Relaxed crystal structures

GdSc23Te12Se24 (Pmm2), relaxed in r2SCAN+rVV10:
{"group": "Pmm2", "cell": {"a": 11.92, "b": 10.738, "c": 12.561}, "sites": [["Gd", "1a", 0, 0, 0.166], ["Sc", "1b", 0, 0.5, 0.1708], ["Sc", "2e", 0.3357, 0, 0.1683], ["Sc", "2f", 0.3335, 0.5, 0.1683], ["Sc", "1a", 0, 0, 0.8294], ["Sc", "1b", 0, 0.5, 0.8323], ["Sc", "2e", 0.3356, 0, 0.8264], ["Sc", "2f", 0.333, 0.5, 0.832], ["Sc", "4i", 0.1688, 0.2507, 0.3334], ["Sc", "2h", 0.5, 0.2505, 0.3312], ["Sc", "4i", 0.1666, 0.2503, 0.6682], ["Sc", "2h", 0.5, 0.251, 0.6687], ["Te", "2e", 0.1731, 0, 0.9934], ["Te", "2f", 0.1664, 0.5, 0.0006], ["Te", "1c", 0.5, 0, -0.0021], ["Te", "1d", 0.5, 0.5, -0.0002], ["Te", "2g", 0, 0.2506, 0.5002], ["Te", "4i", 0.3343, 0.2553, 0.5006], ["Se", "2e", 0.1762, 0, 0.3193], ["Se", "2f", 0.1686, 0.5, 0.3146], ["Se", "1c", 0.5, 0, 0.3144], ["Se", "1d", 0.5, 0.5, 0.3128], ["Se", "2e", 0.1665, 0, 0.6838], ["Se", "2f", 0.1663, 0.5, 0.6873], ["Se", "1c", 0.5, 0, 0.6807], ["Se", "1d", 0.5, 0.5, 0.6877], ["Se", "2g", 0, 0.2568, 0.1905], ["Se", "4i", 0.3336, 0.2501, 0.1864], ["Se", "2g", 0, 0.2497, 0.8132], ["Se", "4i", 0.3334, 0.25, 0.8129]]}

GdSc22CrTe12Se24 (Pmm2), relaxed in r2SCAN+rVV10:
{"group": "Pmm2", "cell": {"a": 11.889, "b": 10.706, "c": 12.537}, "sites": [["Gd", "1a", 0, 0, 0.1647], ["Cr", "1b", 0, 0.5, 0.1717], ["Sc", "2e", 0.3356, 0, 0.1685], ["Sc", "2f", 0.3313, 0.5, 0.1683], ["Sc", "1a", 0, 0, 0.8286], ["Sc", "1b", 0, 0.5, 0.8336], ["Sc", "2e", 0.3359, 0, 0.8257], ["Sc", "2f", 0.3316, 0.5, 0.8357], ["Sc", "4i", 0.1673, 0.2511, 0.3321], ["Sc", "2h", 0.5, 0.2508, 0.331], ["Sc", "4i", 0.1666, 0.2504, 0.6685], ["Sc", "2h", 0.5, 0.2517, 0.6683], ["Te", "2e", 0.1736, 0, 0.9929], ["Te", "2f", 0.1605, 0.5, 0.0061], ["Te", "1c", 0.5, 0, -0.002], ["Te", "1d", 0.5, 0.5, 0.0012], ["Te", "2g", 0, 0.2497, 0.5002], ["Te", "4i", 0.3334, 0.2622, 0.4999], ["Se", "2e", 0.1749, 0, 0.3193], ["Se", "2f", 0.1589, 0.5, 0.3096], ["Se", "1c", 0.5, 0, 0.3157], ["Se", "1d", 0.5, 0.5, 0.3119], ["Se", "2e", 0.167, 0, 0.6825], ["Se", "2f", 0.1666, 0.5, 0.6891], ["Se", "1c", 0.5, 0, 0.6785], ["Se", "1d", 0.5, 0.5, 0.6917], ["Se", "2g", 0, 0.2628, 0.1868], ["Se", "4i", 0.3334, 0.2502, 0.186], ["Se", "2g", 0, 0.2493, 0.8138], ["Se", "4i", 0.3336, 0.25, 0.8136]]}

GdSc22NbTe12Se24 (Pm), relaxed in r2SCAN+rVV10:
{"group": "Pm", "cell": {"a": 11.894, "b": 10.73, "c": 12.549, "beta": 89.99}, "sites": [["Gd", "1a", 0.0053, 0, 0.1659], ["Nb", "1a", 0.3388, 0, 0.168], ["Sc", "1a", 0.6622, 0, 0.1705], ["Sc", "1b", 0.0001, 0.5, 0.1706], ["Sc", "1b", 0.3334, 0.5, 0.1681], ["Sc", "1b", 0.666, 0.5, 0.1689], ["Sc", "1a", 0.0008, 0, 0.8321], ["Sc", "1b", 0, 0.5, 0.8323], ["Sc", "1a", 0.3344, 0, 0.8228], ["Sc", "1a", 0.6664, 0, 0.8272], ["Sc", "1b", 0.333, 0.5, 0.8314], ["Sc", "1b", 0.6671, 0.5, 0.8323], ["Sc", "2c", 0.1688, 0.2504, 0.3338], ["Sc", "2c", 0.8312, 0.25, 0.3327], ["Sc", "2c", 0.499, 0.2488, 0.3298], ["Sc", "2c", 0.1666, 0.2504, 0.6682], ["Sc", "2c", 0.8332, 0.2503, 0.6686], ["Sc", "2c", 0.5005, 0.251, 0.6684], ["Te", "1a", 0.1771, 0, 0.9934], ["Te", "1a", 0.8274, 0, 0.9951], ["Te", "1b", 0.1665, 0.5, 0.0003], ["Te", "1b", 0.8335, 0.5, 0.0009], ["Te", "1a", 0.4962, 0, 0.0006], ["Te", "1b", 0.4994, 0.5, 0], ["Te", "2c", -0.0002, 0.2494, 0.5], ["Te", "2c", 0.3345, 0.2583, 0.5006], ["Te", "2c", 0.6661, 0.2571, 0.5003], ["Se", "1a", 0.1804, 0, 0.3224], ["Se", "1a", 0.8255, 0, 0.3186], ["Se", "1b", 0.1692, 0.5, 0.3147], ["Se", "1b", 0.8315, 0.5, 0.3145], ["Se", "1a", 0.5006, 0, 0.3194], ["Se", "1b", 0.4995, 0.5, 0.3128], ["Se", "1a", 0.1652, 0, 0.6825], ["Se", "1a", 0.834, 0, 0.685], ["Se", "1b", 0.1662, 0.5, 0.6868], ["Se", "1b", 0.8334, 0.5, 0.6872], ["Se", "1a", 0.5019, 0, 0.6801], ["Se", "1b", 0.5005, 0.5, 0.6877], ["Se", "2c", 0.0008, 0.2567, 0.19], ["Se", "2c", 0.3325, 0.2478, 0.1848], ["Se", "2c", 0.6658, 0.2497, 0.1852], ["Se", "2c", 0.0002, 0.2498, 0.8135], ["Se", "2c", 0.3338, 0.2498, 0.813], ["Se", "2c", 0.6663, 0.2497, 0.8142]]}

GdMnSc22Te12Se24 (Pmm2), relaxed in r2SCAN+rVV10:
{"group": "Pmm2", "cell": {"a": 11.886, "b": 10.74, "c": 12.527}, "sites": [["Gd", "1a", 0, 0, 0.166], ["Mn", "1b", 0, 0.5, 0.1689], ["Sc", "2e", 0.3357, 0, 0.1687], ["Sc", "2f", 0.331, 0.5, 0.169], ["Sc", "1a", 0, 0, 0.8287], ["Sc", "1b", 0, 0.5, 0.8328], ["Sc", "2e", 0.3357, 0, 0.8257], ["Sc", "2f", 0.3329, 0.5, 0.8339], ["Sc", "4i", 0.1668, 0.2497, 0.3314], ["Sc", "2h", 0.5, 0.2509, 0.3302], ["Sc", "4i", 0.1664, 0.2503, 0.6685], ["Sc", "2h", 0.5, 0.2512, 0.6678], ["Te", "2e", 0.1736, 0, 0.9927], ["Te", "2f", 0.161, 0.5, 0.0053], ["Te", "1c", 0.5, 0, -0.0023], ["Te", "1d", 0.5, 0.5, 0.0005], ["Te", "2g", 0, 0.2504, 0.5005], ["Te", "4i", 0.3334, 0.2636, 0.4996], ["Se", "2e", 0.1768, 0, 0.3206], ["Se", "2f", 0.1609, 0.5, 0.3101], ["Se", "1c", 0.5, 0, 0.3161], ["Se", "1d", 0.5, 0.5, 0.3121], ["Se", "2e", 0.167, 0, 0.6823], ["Se", "2f", 0.1668, 0.5, 0.6887], ["Se", "1c", 0.5, 0, 0.678], ["Se", "1d", 0.5, 0.5, 0.6898], ["Se", "2g", 0, 0.257, 0.1888], ["Se", "4i", 0.3335, 0.25, 0.1853], ["Se", "2g", 0, 0.2494, 0.8139], ["Se", "4i", 0.3337, 0.2502, 0.8134]]}

GdFeSc30Te16Se32 (Pmm2), relaxed in r2SCAN+rVV10:
{"group": "Pmm2", "cell": {"a": 15.858, "b": 10.711, "c": 12.539}, "sites": [["Gd", "1a", 0, 0, 0.1655], ["Fe", "1b", 0, 0.5, 0.1715], ["Sc", "2e", 0.2519, 0, 0.1688], ["Sc", "2f", 0.249, 0.5, 0.1688], ["Sc", "1c", 0.5, 0, 0.1675], ["Sc", "1d", 0.5, 0.5, 0.1681], ["Sc", "1a", 0, 0, 0.8292], ["Sc", "1b", 0, 0.5, 0.8323], ["Sc", "2e", 0.2521, 0, 0.8264], ["Sc", "2f", 0.2489, 0.5, 0.8339], ["Sc", "1c", 0.5, 0, 0.83], ["Sc", "1d", 0.5, 0.5, 0.8324], ["Sc", "4i", 0.1258, 0.2509, 0.3325], ["Sc", "4i", 0.3752, 0.2504, 0.331], ["Sc", "4i", 0.125, 0.2503, 0.6685], ["Sc", "4i", 0.3753, 0.2509, 0.6685], ["Te", "2e", 0.1302, 0, 0.9933], ["Te", "2f", 0.121, 0.5, 0.0049], ["Te", "2e", 0.3755, 0, 0.9986], ["Te", "2f", 0.3745, 0.5, 0.0004], ["Te", "2g", 0, 0.2514, 0.5003], ["Te", "4i", 0.2505, 0.2583, 0.5002], ["Te", "2h", 0.5, 0.2539, 0.4996], ["Se", "2e", 0.1317, 0, 0.3197], ["Se", "2f", 0.1215, 0.5, 0.3106], ["Se", "2e", 0.376, 0, 0.3145], ["Se", "2f", 0.375, 0.5, 0.3129], ["Se", "2e", 0.1252, 0, 0.6832], ["Se", "2f", 0.1249, 0.5, 0.6879], ["Se", "2e", 0.3766, 0, 0.6821], ["Se", "2f", 0.3745, 0.5, 0.6885], ["Se", "2g", 0, 0.2616, 0.1884], ["Se", "4i", 0.2501, 0.2502, 0.1859], ["Se", "2h", 0.5, 0.25, 0.1855], ["Se", "2g", 0, 0.2496, 0.8138], ["Se", "4i", 0.2502, 0.2501, 0.8135], ["Se", "2h", 0.5, 0.25, 0.8139]]}

EuSc22HfTe12Se24 (Pmm2), relaxed in r2SCAN+rVV10:
{"group": "Pmm2", "cell": {"a": 11.927, "b": 10.754, "c": 12.561}, "sites": [["Eu", "1a", 0, 0, 0.1661], ["Hf", "1b", 0, 0.5, 0.1733], ["Sc", "2e", 0.3349, 0, 0.1673], ["Sc", "2f", 0.3347, 0.5, 0.1689], ["Sc", "1a", 0, 0, 0.8309], ["Sc", "1b", 0, 0.5, 0.8302], ["Sc", "2e", 0.3359, 0, 0.8257], ["Sc", "2f", 0.3337, 0.5, 0.831], ["Sc", "4i", 0.1697, 0.2471, 0.3343], ["Sc", "2h", 0.5, 0.2493, 0.331], ["Sc", "4i", 0.1666, 0.2495, 0.6683], ["Sc", "2h", 0.5, 0.2505, 0.6687], ["Te", "2e", 0.1757, 0, 0.9906], ["Te", "2f", 0.1643, 0.5, 0.0028], ["Te", "1c", 0.5, 0, -0.0027], ["Te", "1d", 0.5, 0.5, -0.0001], ["Te", "2g", 0, 0.2512, 0.5002], ["Te", "4i", 0.3346, 0.2615, 0.5007], ["Se", "2e", 0.1819, 0, 0.3232], ["Se", "2f", 0.1668, 0.5, 0.3147], ["Se", "1c", 0.5, 0, 0.314], ["Se", "1d", 0.5, 0.5, 0.3128], ["Se", "2e", 0.1664, 0, 0.6828], ["Se", "2f", 0.1665, 0.5, 0.6877], ["Se", "1c", 0.5, 0, 0.6785], ["Se", "1d", 0.5, 0.5, 0.6883], ["Se", "2g", 0, 0.2604, 0.1914], ["Se", "4i", 0.3334, 0.2508, 0.1863], ["Se", "2g", 0, 0.2503, 0.8132], ["Se", "4i", 0.3335, 0.2507, 0.8128]]}

Sc2TeSe2 (Immm), relaxed in r2SCANh:
{"group": "Immm", "cell": {"a": 3.977, "b": 5.362, "c": 12.675}, "sites": [["Sc", "4i", 0, 0, 0.1671], ["Te", "2b", 0, 0.5, 0.5], ["Se", "4j", 0.5, 0, 0.3102]]}

GdFeSc30Te16Se32 (Fmm2), relaxed in r2SCAN+rVV10:
{"group": "Fmm2", "cell": {"a": 31.717, "b": 10.712, "c": 25.079}, "sites": [["Gd", "4a", 0, 0, 0.0828], ["Fe", "4a", 0, 0, 0.5856], ["Sc", "8d", 0.1261, 0, 0.0845], ["Sc", "8d", 0.1244, 0, 0.5844], ["Sc", "8d", 0.2503, 0, 0.0839], ["Sc", "4a", 0, 0, 0.9151], ["Sc", "4a", 0, 0, 0.4157], ["Sc", "8d", 0.1262, 0, 0.9135], ["Sc", "8d", 0.1244, 0, 0.4166], ["Sc", "8d", 0.2505, 0, 0.9157], ["Sc", "16e", 0.0629, 0.2508, 0.1663], ["Sc", "16e", 0.1876, 0.2503, 0.1655], ["Sc", "16e", 0.0625, 0.2499, 0.8342], ["Sc", "16e", 0.1877, 0.2503, 0.8343], ["Te", "8d", 0.0652, 0, 0.9969], ["Te", "8d", 0.0604, 0, 0.5022], ["Te", "8d", 0.188, 0, 0.9995], ["Te", "8d", 0.1869, 0, 0.5], ["Te", "8c", 0, 0.2472, 0.2501], ["Te", "16e", 0.1253, 0.256, 0.2501], ["Te", "8b", 0.25, 0.25, 0.2498], ["Se", "8d", 0.0659, 0, 0.1597], ["Se", "8d", 0.0607, 0, 0.6555], ["Se", "8d", 0.1881, 0, 0.1571], ["Se", "8d", 0.1874, 0, 0.6566], ["Se", "8d", 0.0624, 0, 0.8423], ["Se", "8d", 0.0626, 0, 0.3432], ["Se", "8d", 0.1888, 0, 0.842], ["Se", "8d", 0.1868, 0, 0.3433], ["Se", "8c", 0, 0.2616, 0.0942], ["Se", "16e", 0.125, 0.2502, 0.093], ["Se", "8b", 0.25, 0.25, 0.0928], ["Se", "8c", 0, 0.2498, 0.9069], ["Se", "16e", 0.1251, 0.2501, 0.9068], ["Se", "8b", 0.25, 0.25, 0.907]]}

GdSc22CrTe12Se24 (Pm), relaxed in r2SCAN+rVV10:
{"group": "Pm", "cell": {"a": 11.89, "b": 10.714, "c": 12.541, "beta": 89.97}, "sites": [["Gd", "1a", 0.0028, 0, 0.1608], ["Sc", "1a", 0.336, 0, 0.1678], ["Sc", "1a", 0.6634, 0, 0.1648], ["Sc", "1b", -0.0005, 0.5, 0.1717], ["Sc", "1b", 0.3335, 0.5, 0.1696], ["Sc", "1b", 0.6669, 0.5, 0.1693], ["Sc", "1a", 0.0013, 0, 0.8289], ["Sc", "1b", 0.0001, 0.5, 0.8322], ["Cr", "1a", 0.335, 0, 0.8275], ["Sc", "1a", 0.6612, 0, 0.8263], ["Sc", "1b", 0.3332, 0.5, 0.8355], ["Sc", "1b", 0.6666, 0.5, 0.8317], ["Sc", "2c", 0.1687, 0.2505, 0.3333], ["Sc", "2c", 0.8315, 0.2499, 0.3333], ["Sc", "2c", 0.5, 0.2503, 0.3312], ["Sc", "2c", 0.1678, 0.2498, 0.6694], ["Sc", "2c", 0.8333, 0.2499, 0.6687], ["Sc", "2c", 0.4985, 0.2502, 0.6699], ["Te", "1a", 0.1791, 0, 0.9881], ["Te", "1a", 0.8262, 0, 0.9919], ["Te", "1b", 0.166, 0.5, 0.0016], ["Te", "1b", 0.8335, 0.5, 0.0007], ["Te", "1a", 0.4942, 0, 0.993], ["Te", "1b", 0.5005, 0.5, 0.0009], ["Te", "2c", 0.0006, 0.2442, 0.5008], ["Te", "2c", 0.3341, 0.2565, 0.5005], ["Te", "2c", 0.6653, 0.249, 0.5011], ["Se", "1a", 0.1758, 0, 0.3179], ["Se", "1a", 0.8252, 0, 0.3144], ["Se", "1b", 0.1679, 0.5, 0.3161], ["Se", "1b", 0.8314, 0.5, 0.3169], ["Se", "1a", 0.5007, 0, 0.313], ["Se", "1b", 0.5005, 0.5, 0.3144], ["Se", "1a", 0.1757, 0, 0.6896], ["Se", "1a", 0.833, 0, 0.6847], ["Se", "1b", 0.1683, 0.5, 0.6887], ["Se", "1b", 0.8337, 0.5, 0.6862], ["Se", "1a", 0.4903, 0, 0.686], ["Se", "1b", 0.498, 0.5, 0.6889], ["Se", "2c", 0.0001, 0.2566, 0.1898], ["Se", "2c", 0.3337, 0.2505, 0.1861], ["Se", "2c", 0.6665, 0.2501, 0.1857], ["Se", "2c", 0, 0.2497, 0.8138], ["Se", "2c", 0.3333, 0.2433, 0.815], ["Se", "2c", 0.6661, 0.25, 0.8134]]}
